Relaxed structures: I4/mmm Ca4Bi2O(001) on Pbam Bi2Al4O9(010)

6 cells of Ca4Bi2O(001) on 3 of Bi2Al4O9(010), with [010] along [101]; the film is strained by +2.0% and −4.0% in the plane and +0.8% along its normal. The learned potential PET-MAD placed the film on the substrate, for up to three pairs of terminations. DFT then relaxed up to 6 Å on each side of the interface, with the rest of the substrate held and the rest of the film rigid, and the same atoms of each slab alone.

The interface (60 Al, 66 Bi, 72 Ca and 153 O atoms), relaxed in r2SCAN+rVV10:
351
Lattice="5.6766 7.6954 0 -11.3532 7.6954 0 0 0 60.48" pbc="T T F"
Bi -0.104 1.95 7.293
Bi -5.781 9.645 7.293
Bi -0.104 9.645 7.293
O -4.005 2.85 7.539
O 1.671 2.85 7.539
O -4.005 10.545 7.539
O -1.239 3.17 8.466
O -6.915 10.865 8.466
O -1.239 10.865 8.466
Al -2.858 2.616 8.824
Al -8.535 10.312 8.824
Al -2.858 10.312 8.824
O 0.07 0.734 9.05
O -5.607 8.429 9.05
O 0.07 8.429 9.05
O -8.466 8.524 9.112
O -2.789 8.524 9.112
O 2.887 8.524 9.112
Al -9.864 7.62 9.978
Al -7.089 7.638 9.986
Al -4.187 7.62 9.978
Al -1.412 7.638 9.986
Al 1.49 7.62 9.978
Al 4.265 7.638 9.986
O -3.326 3.442 10.295
O 2.351 3.442 10.295
O -3.326 11.138 10.295
O -8.489 6.432 10.356
O -2.812 6.432 10.356
O 2.864 6.432 10.356
O -5.65 6.534 10.439
O 0.027 6.534 10.439
O -5.65 14.229 10.439
Bi 0.128 2.687 11.181
Al -2.91 4.877 11.196
Al 2.767 4.877 11.196
Bi -5.549 10.382 11.181
Bi 0.128 10.382 11.181
Al -2.91 12.573 11.196
O -9.907 8.617 11.533
O -7.085 8.629 11.524
O -4.23 8.617 11.533
O -1.408 8.629 11.524
O 1.446 8.617 11.533
O 4.269 8.629 11.524
O -1.446 4.781 12.222
O -7.122 12.477 12.222
O -1.446 12.477 12.222
O -4.291 4.856 12.313
O 1.386 4.856 12.313
O -4.29 12.552 12.313
Bi -5.738 6.415 12.581
Bi -0.061 6.415 12.581
Al -8.485 8.847 12.608
Al -2.809 8.847 12.608
Al 2.868 8.847 12.608
Bi -5.738 14.111 12.581
O -2.846 2.782 13.234
O -8.523 10.477 13.234
O -2.846 10.477 13.234
O 0 2.746 13.368
O -5.677 10.442 13.368
O 0 10.442 13.368
Al -4.199 3.848 13.923
Al -1.477 3.848 13.923
Al 1.477 3.848 13.923
O -8.515 7.695 13.923
O -2.838 7.695 13.923
O 2.838 7.695 13.923
Al -7.154 11.543 13.923
Al -4.199 11.543 13.923
Al -1.477 11.543 13.923
O -5.677 4.949 14.477
O 0 4.949 14.477
O -5.677 12.645 14.477
O -2.838 4.905 14.629
O 2.838 4.905 14.629
O -2.838 12.601 14.629
Al -8.515 6.551 15.236
Al -2.838 6.551 15.236
Al 2.838 6.551 15.236
Bi 0 1.285 15.26
Bi -5.677 8.98 15.26
Bi 0 8.98 15.26
O -1.421 2.874 15.593
O 1.421 2.874 15.593
O -7.098 10.569 15.593
O -4.256 10.569 15.593
O -1.421 10.569 15.593
O 1.421 10.569 15.593
O -7.098 6.722 16.304
O -4.256 6.722 16.304
O -1.421 6.722 16.304
O 1.421 6.722 16.304
O 4.256 6.722 16.304
O -4.256 14.417 16.304
Bi -5.677 5.132 16.636
Bi 0 5.132 16.636
Bi -5.677 12.828 16.636
Al -2.838 2.703 16.66
Al -8.515 10.398 16.66
Al -2.838 10.398 16.66
O -8.515 8.753 17.268
O -2.838 8.753 17.268
O 2.838 8.753 17.268
O 0 1.102 17.419
O -5.677 8.797 17.419
O 0 8.797 17.419
O -2.838 3.848 17.974
O 2.838 3.848 17.974
Al -9.876 7.695 17.974
Al -7.154 7.695 17.974
Al -4.199 7.695 17.974
Al -1.477 7.695 17.974
Al 1.477 7.695 17.974
Al 4.199 7.695 17.974
O -2.838 11.543 17.974
O -5.677 6.594 18.528
O 0 6.594 18.528
O -5.677 14.289 18.528
O -8.515 6.638 18.679
O -2.838 6.638 18.679
O 2.838 6.638 18.679
Bi 0 2.563 19.311
Al -2.838 4.992 19.287
Al 2.838 4.992 19.287
Bi -5.677 10.259 19.311
Bi 0 10.259 19.311
Al -2.838 12.688 19.287
O -1.421 0.974 19.643
O -9.932 8.669 19.643
O -7.098 8.669 19.643
O -4.256 8.669 19.643
O -1.421 8.669 19.643
O 1.421 8.669 19.643
O -7.098 4.821 20.355
O -4.256 4.821 20.355
O -1.421 4.821 20.355
O 1.421 4.821 20.355
O -7.098 12.517 20.355
O -4.256 12.517 20.355
Bi -5.677 6.411 20.687
Bi 0 6.411 20.687
Al -8.515 8.84 20.711
Al -2.838 8.84 20.711
Al 2.838 8.84 20.711
Bi -5.677 14.106 20.687
O -2.838 2.79 21.319
O -8.515 10.486 21.319
O -2.838 10.486 21.319
O 0 2.746 21.47
O -5.677 10.442 21.47
O 0 10.442 21.47
Al -4.199 3.848 22.024
Al -1.477 3.848 22.024
Al 1.477 3.848 22.024
O -8.515 7.695 22.024
O -2.838 7.695 22.024
O 2.838 7.695 22.024
Al -7.154 11.543 22.024
Al -4.199 11.543 22.024
Al -1.477 11.543 22.024
O -5.668 4.944 22.608
O -0.003 4.947 22.62
O -5.681 12.644 22.613
O -2.836 4.897 22.707
O 2.835 4.904 22.707
O -2.837 12.598 22.706
Al -8.513 6.532 23.309
Al -2.832 6.527 23.311
Al 2.831 6.532 23.316
Bi 0.004 1.321 23.417
Bi -5.648 9.03 23.405
Bi -0.039 9.002 23.405
O -1.43 2.885 23.719
O 1.416 2.907 23.711
O 1.416 10.521 23.659
O -7.095 10.584 23.688
O -4.232 10.615 23.745
O -1.429 10.587 23.718
O -7.098 6.745 24.364
O -1.441 6.698 24.427
O 1.431 6.703 24.421
O 4.239 6.731 24.394
O -4.242 6.758 24.363
O -4.245 14.408 24.395
Al -2.878 2.767 24.768
Bi -5.655 5.081 24.791
Bi 0.004 5.06 24.771
Al -8.503 10.502 24.78
Bi -5.696 12.773 24.78
Al -2.812 10.525 24.857
O -8.525 8.891 25.503
O -0.003 1.13 25.579
O 0.001 8.792 25.584
O -5.675 8.869 25.572
O -2.824 8.888 25.565
O 2.831 8.87 25.564
O -3.051 4.205 25.71
O 2.898 4.192 25.811
Al -7.122 7.717 25.915
Al -4.23 7.715 25.921
Al -9.907 7.692 25.955
Al -1.444 7.678 25.995
Al 1.438 7.67 25.996
Al 4.231 7.684 25.968
O -2.709 11.862 25.964
O -5.668 6.707 26.603
O -5.68 14.39 26.696
O -0.01 6.695 26.783
O -8.498 6.891 26.845
O -2.864 6.833 26.874
O 2.841 6.825 26.885
Al -2.946 5.067 27.202
Al 2.85 5.078 27.298
Al -2.757 12.882 27.384
O -1.648 4.455 28.213
O -4.282 4.755 28.307
O 1.516 4.595 28.361
O -7.219 12.403 28.453
O -4.072 12.608 28.529
O -7.147 5.108 28.615
Bi -0.115 5.714 28.903
Bi -5.514 6.359 28.883
Bi -5.737 13.763 28.958
Ca -3.184 3.592 29.926
Ca 2.788 4.061 30.293
Ca -2.682 12.677 30.477
Bi -8.238 8.527 31.447
Bi 2.203 7.47 31.462
Ca -0.21 0.467 31.556
Bi -0.454 3.698 31.592
Ca -4.92 9.293 31.558
Ca -1.164 6.915 31.685
Bi -1.706 9.952 31.664
Bi -4.373 6.027 31.75
Bi -5.571 12.468 31.793
O -0.205 0.414 33.852
Ca -5.904 4.172 33.934
O -4.988 9.312 33.907
Ca -2.167 1.669 33.975
Ca 1.26 2.335 34.019
Ca 0.81 5.502 34.005
Ca 3.981 6.111 34.016
Ca -9.635 6.757 33.99
O -1.14 6.788 33.971
Ca -6.421 7.332 33.989
Ca 0.321 8.775 34.003
Ca -6.904 10.597 34.037
Ca -2.585 4.792 34.071
Ca -3.057 8.078 34.127
Ca -3.485 11.288 34.057
O -7.785 5.469 34.33
O -3.994 2.938 34.364
O 2.629 4.205 34.36
Bi -0.685 3.568 36.336
Bi -4.47 6.133 36.336
Bi 2.153 7.416 36.336
Bi -8.254 8.698 36.336
Bi -1.631 9.981 36.336
Bi -5.416 12.546 36.336
Ca -0.214 0.359 36.726
Ca -3.999 2.925 36.726
Ca 2.624 4.207 36.726
Ca -7.783 5.49 36.726
Ca -1.161 6.772 36.726
Ca -4.945 9.337 36.726
Ca -0.689 3.566 39.571
Ca -4.473 6.131 39.571
Ca 2.149 7.414 39.571
Ca -8.258 8.697 39.571
Ca -1.635 9.979 39.571
Ca -5.42 12.544 39.571
Bi -0.217 0.361 39.962
Bi -4.001 2.926 39.962
Bi 2.621 4.209 39.962
Bi -7.786 5.491 39.962
Bi -1.163 6.774 39.962
Bi -4.947 9.339 39.962
Ca -2.106 1.642 42.297
Ca 1.203 2.284 42.297
O -0.689 3.568 42.297
Ca -5.89 4.207 42.297
Ca -2.582 4.849 42.297
Ca 0.733 5.49 42.297
O -4.473 6.134 42.297
Ca 4.041 6.132 42.297
Ca -9.675 6.772 42.297
Ca -6.366 7.414 42.297
O 2.15 7.416 42.297
Ca -3.052 8.055 42.297
O -8.257 8.699 42.297
Ca 0.257 8.697 42.297
O -1.635 9.981 42.297
Ca -6.836 10.62 42.297
Ca -3.528 11.262 42.297
O -5.419 12.547 42.297
Bi -0.212 0.361 44.633
Bi -3.997 2.927 44.633
Bi 2.626 4.209 44.633
Bi -7.781 5.492 44.633
Bi -1.158 6.774 44.633
Bi -4.943 9.339 44.633
Ca -0.688 3.566 45.023
Ca -4.472 6.131 45.023
Ca 2.151 7.413 45.023
Ca -8.256 8.696 45.023
Ca -1.634 9.979 45.023
Ca -5.418 12.544 45.023
Ca -0.216 0.36 47.868
Ca -4 2.925 47.868
Ca 2.622 4.208 47.868
Ca -7.785 5.49 47.868
Ca -1.162 6.773 47.868
Ca -4.947 9.338 47.868
Bi -0.69 3.567 48.26
Bi -4.474 6.133 48.26
Bi 2.148 7.415 48.26
Bi -8.259 8.698 48.26
Bi -1.636 9.98 48.26
Bi -5.421 12.545 48.26
Ca -2.109 1.644 50.585
Ca 1.202 2.284 50.602
Ca -5.894 4.209 50.585
Ca -2.582 4.849 50.602
Ca 0.729 5.492 50.585
Ca 4.04 6.132 50.602
Ca -9.678 6.774 50.585
Ca -6.367 7.415 50.602
Ca -3.055 8.057 50.585
Ca 0.256 8.697 50.602
Ca -6.84 10.622 50.585
Ca -3.529 11.262 50.602
O -0.217 0.361 50.665
O -4.001 2.926 50.665
O 2.622 4.209 50.665
O -7.786 5.492 50.665
O -1.163 6.774 50.665
O -4.947 9.339 50.665
Bi -0.691 3.568 52.992
Bi -4.476 6.133 52.992
Bi 2.147 7.415 52.992
Bi -8.26 8.698 52.992
Bi -1.637 9.98 52.992
Bi -5.422 12.546 52.992
Ca -0.215 0.361 53.142
Ca -3.999 2.926 53.142
Ca 2.623 4.208 53.142
Ca -7.784 5.491 53.142
Ca -1.161 6.774 53.142
Ca -4.946 9.339 53.142

The strained slab of I4/mmm Ca4Bi2O(001) alone (36 Bi, 72 Ca and 18 O atoms), relaxed in r2SCAN+rVV10:
126
Lattice="5.6766 7.6954 0 -11.3532 7.6954 0 0 0 35.84" pbc="T T F"
Ca -0.215 0.341 7.052
Ca -4 2.905 7.053
Ca 2.623 4.188 7.052
Ca -7.784 5.47 7.051
Ca -1.162 6.753 7.053
Ca -4.945 9.318 7.053
Bi -0.688 3.547 7.242
Bi -4.472 6.111 7.241
Bi 2.15 7.394 7.241
Bi -8.257 8.677 7.241
Bi -1.634 9.959 7.241
Bi -5.419 12.525 7.241
O -0.215 0.34 9.543
O -3.999 2.905 9.544
O 2.623 4.188 9.542
O -7.784 5.47 9.543
O -1.161 6.753 9.543
O -4.946 9.318 9.54
Ca -2.107 1.623 9.618
Ca 1.204 2.263 9.6
Ca -5.892 4.188 9.618
Ca -2.581 4.829 9.601
Ca 0.731 5.47 9.617
Ca 4.043 6.111 9.6
Ca -9.676 6.753 9.617
Ca -6.365 7.394 9.6
Ca -3.053 8.036 9.617
Ca 0.258 8.676 9.601
Ca -6.838 10.601 9.617
Ca -3.527 11.242 9.6
Bi -0.687 3.547 11.966
Bi -4.471 6.112 11.966
Bi 2.151 7.395 11.966
Bi -8.256 8.678 11.966
Bi -1.633 9.96 11.966
Bi -5.418 12.525 11.966
Ca -0.216 0.339 12.355
Ca -4.001 2.904 12.355
Ca 2.622 4.186 12.355
Ca -7.785 5.469 12.355
Ca -1.162 6.752 12.355
Ca -4.947 9.317 12.355
Ca -0.691 3.546 15.201
Ca -4.475 6.111 15.201
Ca 2.147 7.393 15.201
Ca -8.26 8.676 15.201
Ca -1.637 9.959 15.201
Ca -5.421 12.524 15.201
Bi -0.219 0.34 15.592
Bi -4.003 2.905 15.592
Bi 2.62 4.188 15.592
Bi -7.787 5.471 15.592
Bi -1.165 6.753 15.592
Bi -4.949 9.318 15.592
Ca -2.107 1.621 17.926
Ca 1.201 2.263 17.927
O -0.69 3.548 17.927
Ca -5.892 4.186 17.926
Ca -2.583 4.828 17.927
Ca 0.731 5.469 17.926
O -4.475 6.113 17.927
Ca 4.04 6.111 17.927
Ca -9.676 6.752 17.926
Ca -6.368 7.394 17.927
O 2.148 7.396 17.927
Ca -3.054 8.034 17.926
O -8.259 8.678 17.927
Ca 0.255 8.676 17.927
O -1.636 9.961 17.927
Ca -6.838 10.599 17.926
Ca -3.529 11.241 17.927
O -5.421 12.526 17.927
Bi -0.214 0.341 20.263
Bi -3.998 2.906 20.263
Bi 2.624 4.188 20.263
Bi -7.783 5.471 20.263
Bi -1.16 6.754 20.263
Bi -4.945 9.319 20.263
Ca -0.689 3.545 20.652
Ca -4.474 6.11 20.652
Ca 2.149 7.393 20.652
Ca -8.258 8.675 20.652
Ca -1.635 9.958 20.652
Ca -5.42 12.523 20.652
Ca -0.218 0.339 23.498
Ca -4.002 2.904 23.498
Ca 2.621 4.187 23.498
Ca -7.787 5.47 23.498
Ca -1.164 6.752 23.498
Ca -4.948 9.317 23.498
Bi -0.692 3.547 23.889
Bi -4.476 6.112 23.889
Bi 2.147 7.394 23.889
Bi -8.261 8.677 23.889
Bi -1.638 9.96 23.889
Bi -5.422 12.525 23.889
Ca -2.111 1.623 26.214
Ca 1.2 2.264 26.232
Ca -5.895 4.188 26.214
Ca -2.584 4.829 26.232
Ca 0.728 5.471 26.214
Ca 4.039 6.111 26.232
Ca -9.68 6.753 26.214
Ca -6.369 7.394 26.232
Ca -3.057 8.036 26.214
Ca 0.254 8.677 26.232
Ca -6.841 10.601 26.214
Ca -3.53 11.242 26.232
O -0.218 0.341 26.295
O -4.003 2.906 26.295
O 2.62 4.188 26.295
O -7.787 5.471 26.295
O -1.165 6.753 26.295
O -4.949 9.319 26.295
Bi -0.693 3.547 28.622
Bi -4.477 6.112 28.622
Bi 2.146 7.395 28.622
Bi -8.262 8.677 28.622
Bi -1.639 9.96 28.622
Bi -5.423 12.525 28.622
Ca -0.217 0.34 28.772
Ca -4.001 2.905 28.772
Ca 2.622 4.188 28.772
Ca -7.786 5.47 28.772
Ca -1.163 6.753 28.772
Ca -4.947 9.318 28.772
